Relaxed structures: In0.75Ga0.25As/In0.1875Al0.8125As0.5625Sb0.4375 on In0.75Ga0.25As(001)

Each layer is strained to the substrate's lattice, and an alloy is one quasirandom cell.

Bulk In0.1875Al0.8125As0.5625Sb0.4375, strained in its (001) plane (13 Al, 9 As, 3 In and 7 Sb atoms), relaxed in r2SCAN+rVV10:
32
Lattice="8.4527 0 0 0 8.4527 0 0 0 11.8418" pbc="T T T"
In 8.362 8.427 0.635
Al 4.35 0.111 0.745
Al 8.427 4.221 0.757
Al 4.249 4.136 0.854
As 2.091 4.183 2.127
Sb 2.173 0.037 2.247
As 6.359 4.212 2.166
As 6.29 0.037 2.27
Al 6.314 6.308 3.504
Al 6.413 2.177 3.618
Al 2.14 6.185 3.575
Al 2.014 2.268 3.694
As 8.421 2.293 5.069
Sb 8.426 6.218 5.06
Sb 4.233 2.178 5.174
Sb 4.256 6.269 5.156
In 8.43 0.117 6.515
Al 4.248 8.441 6.647
Al 8.417 4.146 6.717
Al 4.25 4.231 6.838
As 2.081 4.271 8.092
As 6.362 4.183 8.175
Sb 2.148 8.381 8.202
Sb 6.304 0.026 8.287
Al 2.015 6.184 9.65
Al 6.431 6.18 9.63
Al 6.332 2.259 9.737
In 2.143 2.221 9.753
As 8.351 2.25 11.139
As 8.436 6.172 11.063
Sb 4.239 6.292 11.148
As 4.351 2.178 11.226

A superlattice of the two layers (20 Al, 37 As, 5 Ga, 23 In and 11 Sb atoms), relaxed in r2SCAN:
96
Lattice="8.4527 0 0 0 8.4527 0 0 0 35.698" pbc="T T T"
In 4.21 0.001 0.707
In 0.011 0.078 0.682
In 8.431 4.165 0.719
Ga 4.247 4.212 0.777
As 6.334 0.013 2.221
As 2.209 4.225 2.173
As 6.242 4.215 2.2
As 2.114 0.005 2.255
In 6.298 6.338 3.748
In 2.18 2.135 3.765
In 6.275 2.117 3.768
In 2.161 6.321 3.784
As 0 2.123 5.201
As 8.436 6.336 5.244
As 4.229 2.113 5.408
As 4.254 6.345 5.416
Ga 4.244 0.018 6.766
In 8.429 0.025 6.756
Ga 4.248 4.215 6.757
In 8.426 4.208 6.75
As 2.211 4.23 8.128
As 2.218 0.002 8.152
As 6.228 0.1 8.245
As 6.238 4.138 8.223
In 2.164 2.128 9.679
Ga 6.274 2.134 9.68
In 2.178 6.331 9.679
In 6.283 6.333 9.686
As 8.351 2.114 11.045
As 0.007 6.353 11.133
As 4.317 2.196 11.203
As 4.228 6.261 11.299
Ga 4.242 4.206 12.647
In 8.449 4.212 12.634
In 4.25 0.027 12.713
In 8.431 0.028 12.656
As 2.227 4.209 14.075
As 6.236 4.233 14.073
As 2.101 0.019 14.206
As 6.356 0.002 14.252
In 2.151 2.153 15.713
In 6.312 2.182 15.69
In 2.166 6.305 15.69
In 6.294 6.279 15.706
As 8.446 2.251 17.196
As 0 6.203 17.183
As 4.246 2.129 17.307
As 4.236 6.341 17.345
Al 4.319 0.035 18.638
Al 8.452 4.229 18.64
In 8.381 8.45 18.561
Al 4.232 4.212 18.652
As 2.114 4.208 19.994
As 6.34 4.213 19.986
As 6.272 0.037 20.137
Sb 2.179 0.025 20.171
Al 6.312 6.299 21.348
Al 6.389 2.187 21.459
Al 2.138 6.176 21.472
Al 2.036 2.287 21.554
As 8.416 2.304 22.895
Sb 8.41 6.212 22.92
Sb 4.238 2.184 23.043
Sb 4.269 6.265 23.019
In 8.424 0.128 24.349
Al 4.251 8.439 24.499
Al 8.412 4.139 24.562
Al 4.255 4.233 24.698
As 2.078 4.266 25.931
As 6.368 4.177 26.022
Sb 2.144 8.376 26.038
Sb 6.306 0.025 26.132
Al 2.013 6.177 27.484
Al 6.434 6.174 27.466
In 2.142 2.216 27.589
Al 6.334 2.257 27.577
As 8.437 6.168 28.893
As 8.35 2.241 28.973
Sb 4.24 6.273 28.978
As 4.353 2.187 29.057
In 8.365 8.417 30.309
Al 4.356 0.106 30.382
Al 8.424 4.216 30.42
Al 4.254 4.13 30.549
As 2.07 4.168 31.797
Sb 2.197 0.029 31.887
As 6.273 0.022 31.918
As 6.381 4.204 31.856
Al 2.139 6.186 33.214
Al 6.31 6.315 33.178
Al 6.428 2.141 33.279
Al 1.995 2.239 33.35
As 8.424 2.137 34.736
Sb 8.443 6.33 34.7
Sb 4.228 2.229 34.782
Sb 4.235 6.211 34.796
